Relaxed structures: P63/mmc Ru2B3(10-12) on Pmc21 AlGaN2(010) [wurtzite (10-10)]

2 cells of Ru2B3(10-12) on 5 of AlGaN2(010), with [1-210] along [10-1]; the film is strained by +3.9% and −3.6% in the plane and +0.1% along its normal. The learned potential PET-MAD placed the film on the substrate, for up to three pairs of terminations. DFT then relaxed up to 6 Å on each side of the interface, with the rest of the substrate held and the rest of the film rigid, and the same atoms of each slab alone.

The interface (40 Al, 60 B, 40 Ga, 80 N and 40 Ru atoms), relaxed in r2SCAN+rVV10:
260
Lattice="3.1415 5.0877 0 -12.5658 5.0877 0 0 0 46.08" pbc="T T F"
N -3.141 1.965 6.781
N 0 1.965 6.781
N -9.424 7.053 6.781
N -6.283 7.052 6.781
N -3.141 7.052 6.781
Ga 0 0.17 6.994
Ga -9.425 5.258 6.994
Ga -6.283 5.258 6.994
Ga -3.142 5.258 6.994
Ga 0 5.258 6.994
Al -4.711 2.531 7.543
Al -1.57 2.531 7.543
Al -10.994 7.619 7.543
Al -7.852 7.619 7.543
Al -4.711 7.619 7.543
N -7.853 4.422 7.65
N -4.712 4.422 7.65
N -1.57 4.422 7.65
N 1.571 4.422 7.65
N -7.853 9.51 7.65
N -1.571 1.895 9.385
N -10.995 6.983 9.385
N -7.854 6.983 9.385
N -4.713 6.983 9.385
N -1.571 6.983 9.385
Al -10.995 5.1 9.469
Al -7.854 5.1 9.469
Al -4.712 5.1 9.469
Al -1.571 5.1 9.469
Al 1.571 5.1 9.469
Ga -3.142 2.53 10.312
Ga -0.001 2.53 10.312
N -9.425 4.499 10.294
N -6.283 4.499 10.294
N -3.142 4.499 10.294
N 0 4.499 10.294
Ga -9.425 7.618 10.312
Ga -6.283 7.618 10.312
Ga -3.142 7.618 10.312
N -9.425 9.587 10.294
Ga 0 0.002 12.152
N -3.142 1.963 12.181
N 0 1.963 12.181
Ga -9.424 5.09 12.152
Ga -6.283 5.09 12.152
Ga -3.142 5.09 12.152
Ga 0 5.09 12.152
N -9.424 7.051 12.181
N -6.283 7.051 12.181
N -3.141 7.051 12.181
Al -4.712 2.544 13.053
Al -1.571 2.544 13.053
Al 1.571 2.544 13.053
N -7.854 4.433 13.091
N -4.712 4.433 13.091
N -1.571 4.433 13.091
N 1.571 4.433 13.091
Al -7.854 7.632 13.053
Al -4.712 7.632 13.053
N -7.854 9.52 13.091
N -1.571 1.889 14.818
N -10.995 6.976 14.818
N -7.854 6.976 14.818
N -4.712 6.976 14.818
N -1.571 6.976 14.818
Al -10.995 5.088 14.856
Al -7.854 5.088 14.856
Al -4.712 5.088 14.856
Al -1.571 5.088 14.856
Al 1.571 5.088 14.856
N -9.424 4.507 15.728
N -6.283 4.507 15.728
N -3.142 4.507 15.728
N 0 4.507 15.728
N -9.424 9.595 15.728
Ga -6.283 2.546 15.757
Ga -3.141 2.546 15.757
Ga 0 2.546 15.757
Ga -9.424 7.634 15.757
Ga -6.283 7.634 15.757
Ga 0 0.002 17.587
N -3.142 1.963 17.616
N 0 1.963 17.616
Ga -9.424 5.09 17.587
Ga -6.283 5.09 17.587
Ga -3.142 5.09 17.587
Ga 0 5.09 17.587
N -9.424 7.051 17.616
N -6.283 7.051 17.616
N -3.141 7.051 17.616
Al -4.712 2.544 18.488
Al -1.571 2.544 18.488
Al 1.571 2.544 18.488
N -7.854 4.433 18.526
N -4.712 4.433 18.526
N -1.571 4.433 18.526
N 1.571 4.433 18.526
Al -7.854 7.632 18.488
Al -4.712 7.632 18.488
N -7.854 9.52 18.526
N -1.571 1.889 20.253
Al -10.995 5.088 20.291
Al -7.854 5.088 20.291
Al -4.712 5.088 20.291
Al -1.571 5.088 20.291
Al 1.571 5.088 20.291
N -10.995 6.976 20.253
N -7.854 6.976 20.253
N -4.712 6.976 20.253
N -1.571 6.976 20.253
Ga -6.283 2.546 21.192
Ga -3.141 2.546 21.192
Ga 0 2.546 21.192
N -9.424 4.507 21.163
N -6.283 4.507 21.163
N -3.142 4.507 21.163
N 0 4.507 21.163
Ga -9.424 7.634 21.192
Ga -6.283 7.634 21.192
N -9.424 9.595 21.163
N 0.036 1.948 23.022
Ga -12.543 5.081 23.017
Ga -9.421 5.085 23.036
Ga -6.301 5.089 23.037
Ga -3.144 5.093 23.008
Ga 0.034 5.093 23.011
N -3.158 7.054 23.048
N -3.127 1.96 23.053
N -9.418 7.049 23.056
N -6.285 7.052 23.057
Al -1.519 2.534 23.871
Al -4.726 2.569 23.877
N -1.542 4.409 23.873
N -4.708 4.451 23.928
Al -10.989 7.632 23.926
Al -7.849 7.633 23.928
Al -4.724 7.644 23.947
N -7.872 4.444 23.987
N 1.602 4.434 23.971
N -7.856 9.525 23.984
N -1.435 1.877 25.636
Al -1.573 5.031 25.617
N -1.616 6.897 25.61
Al -4.735 5.081 25.745
Al 1.663 5.096 25.739
N -11.012 6.985 25.7
N -7.849 6.964 25.71
Al -10.97 5.091 25.769
Al -7.838 5.071 25.825
N -4.739 6.981 25.752
Ga -3.1 2.441 26.346
N -3.119 4.366 26.376
N -6.26 4.502 26.532
N 0.029 4.554 26.511
Ga -6.302 2.648 26.595
N -9.44 4.497 26.638
Ga -9.434 7.6 26.605
Ga -6.316 7.695 26.625
N -9.384 9.587 26.685
Ga 0.036 2.561 26.771
B 0.032 4.889 27.955
Ru -1.729 6.432 28.249
B -9.125 9.611 28.212
B -2.812 1.593 28.443
Ru -3.232 3.871 28.395
B -10.542 7.021 28.701
Ru -10.072 4.897 28.785
Ru -8.548 7.46 28.931
B -4.897 4.899 28.976
B -3.405 7.503 28.979
Ru 0.269 3.115 29.31
B -4.936 3.15 29.364
Ru 1.795 5.629 29.394
B -3.367 5.743 29.37
B -11.811 5.97 29.384
B -10.207 8.633 29.503
B -8.645 3.847 29.812
B -7.061 6.368 29.839
Ru -6.596 4.26 30.134
Ru -5.043 6.814 30.118
Ru -3.421 2.053 30.482
Ru -1.834 4.652 30.471
B -1.309 2.479 30.601
B 0.236 4.961 30.672
B -10.772 5.309 30.824
B -9.174 7.872 30.888
Ru -8.674 5.697 31.175
B -3.505 5.762 31.231
Ru -7.097 8.273 31.171
B -5.073 3.205 31.251
Ru 0.187 1.351 31.677
B -3.438 3.918 31.698
Ru 1.761 3.883 31.699
B -1.885 6.45 31.719
B -10.32 6.84 31.938
B -8.74 9.408 31.941
B -7.161 4.628 32.225
B -5.593 7.182 32.218
Ru -5.094 5.029 32.492
Ru -3.53 7.57 32.498
Ru -1.911 2.836 32.73
Ru -0.337 5.373 32.757
B -1.397 0.673 32.97
B 0.167 3.204 32.974
B -9.264 6.078 33.23
B -7.691 8.63 33.231
Ru -8.76 3.949 33.509
B -3.569 3.954 33.536
Ru -7.189 6.493 33.509
B -1.998 6.498 33.536
B -3.518 2.124 34.013
B -1.948 4.668 34.013
Ru -10.894 7.21 34.04
Ru -9.323 9.754 34.04
B -10.389 5.065 34.305
B -8.818 7.609 34.305
B -5.672 5.417 34.55
B -4.101 7.961 34.55
Ru -5.162 3.236 34.806
Ru -3.591 5.78 34.806
Ru -1.988 1.065 35.062
Ru -0.417 3.609 35.062
B 0.081 1.442 35.347
B 1.652 3.986 35.347
B -9.331 4.326 35.6
B -7.76 6.87 35.6
Ru -7.257 4.736 35.834
Ru -5.686 7.28 35.834
B -3.626 2.178 35.867
B -2.055 4.722 35.867
B -2.011 2.893 36.347
B -0.44 5.437 36.347
Ru -10.977 5.455 36.373
Ru -9.407 7.998 36.373
B -8.884 5.845 36.653
B -7.313 8.389 36.653
B -5.767 3.644 36.878
B -4.196 6.188 36.878
Ru -3.669 4.004 37.099
Ru -2.098 6.548 37.099
Ru -0.478 1.851 37.446
Ru 1.092 4.395 37.446
B -10.997 7.36 37.794
B -9.427 9.904 37.794
B -7.768 5.058 38.061
B -6.197 7.602 38.061
Ru -5.717 5.488 38.179
Ru -4.147 8.032 38.179
B -2.124 2.948 38.277
B -0.554 5.491 38.277
B -2.18 1.204 38.586
B -0.609 3.748 38.586
Ru -9.455 6.178 38.613
Ru -7.884 8.722 38.613
B -9.049 4.114 38.848
B -7.478 6.658 38.848
B -4.405 4.348 39.226
B -2.834 6.891 39.226
Ru -3.849 2.293 39.323
Ru -2.278 4.837 39.323

The strained slab of P63/mmc Ru2B3(10-12) alone (60 B and 40 Ru atoms), relaxed in r2SCAN+rVV10:
100
Lattice="3.1415 5.0877 0 -12.5658 5.0877 0 0 0 25.6" pbc="T T F"
B -2.671 1.639 7.31
Ru -3.164 3.773 7.297
Ru -1.636 6.437 7.256
B -10.46 7.084 7.727
B -8.869 9.638 7.732
B -0.127 5.132 7.806
B -4.788 4.88 7.989
Ru -10.017 5.015 7.955
B -3.338 7.498 8.006
Ru -8.47 7.572 7.954
B -4.897 3.159 8.253
B -3.32 5.729 8.265
Ru -1.218 0.608 8.431
Ru 0.387 3.191 8.439
B -11.701 6.126 8.502
B -10.118 8.655 8.577
B -8.548 3.84 8.854
B -7.021 6.425 8.903
Ru -6.503 4.272 9.133
Ru -4.969 6.801 9.151
Ru -3.32 2.094 9.483
Ru -1.753 4.662 9.454
B -1.215 2.501 9.66
B 0.34 5.006 9.7
B -10.633 5.329 9.925
B -9.052 7.861 9.944
B -4.976 3.222 10.235
Ru -8.552 5.712 10.245
B -3.413 5.756 10.219
Ru -6.985 8.274 10.24
Ru 0.293 1.373 10.729
B -3.353 3.926 10.71
Ru 1.865 3.906 10.74
B -1.789 6.462 10.718
B -10.204 6.86 10.994
B -8.633 9.421 10.993
B -7.04 4.629 11.254
B -5.48 7.179 11.25
Ru -4.99 5.037 11.519
Ru -3.424 7.58 11.513
Ru -1.812 2.859 11.757
Ru -0.241 5.399 11.766
B -1.298 0.687 12.007
B 0.264 3.23 12.014
B -9.154 6.098 12.285
B -7.585 8.645 12.281
Ru -8.654 3.967 12.543
Ru -7.083 6.511 12.543
B -3.463 3.973 12.569
B -1.892 6.517 12.569
B -3.413 2.143 13.046
B -1.842 4.687 13.046
Ru -10.789 7.229 13.073
Ru -9.218 9.773 13.073
B -10.284 5.083 13.338
B -8.713 7.627 13.338
B -7.137 2.892 13.584
B -5.566 5.435 13.584
Ru -5.056 3.255 13.839
Ru -3.486 5.799 13.839
Ru -1.883 1.083 14.095
Ru -0.312 3.627 14.095
B 0.187 1.46 14.381
B 1.758 4.004 14.381
B -9.225 4.344 14.634
B -7.654 6.888 14.634
B -3.52 2.197 14.9
B -1.95 4.741 14.9
Ru -7.151 4.754 14.867
Ru -5.58 7.298 14.867
B -1.905 2.911 15.381
Ru -10.872 5.473 15.406
B -0.335 5.455 15.381
Ru -9.301 8.017 15.406
B -8.779 5.863 15.687
B -7.208 8.407 15.687
B -5.661 3.662 15.911
B -4.09 6.206 15.911
Ru -3.563 4.022 16.132
Ru -1.993 6.566 16.132
Ru -0.373 1.87 16.479
Ru 1.198 4.414 16.479
B -10.892 7.379 16.828
B -9.321 9.922 16.828
B -7.662 5.077 17.094
B -6.091 7.62 17.094
Ru -7.183 2.962 17.212
Ru -5.612 5.506 17.212
B -2.019 2.966 17.31
B -0.448 5.51 17.31
B -2.074 1.222 17.619
B -0.503 3.766 17.619
Ru -9.349 6.197 17.646
Ru -7.779 8.741 17.646
B -8.944 4.133 17.882
B -7.373 6.677 17.882
B -4.299 4.366 18.259
B -2.728 6.91 18.259
Ru -3.743 2.311 18.356
Ru -2.172 4.855 18.356
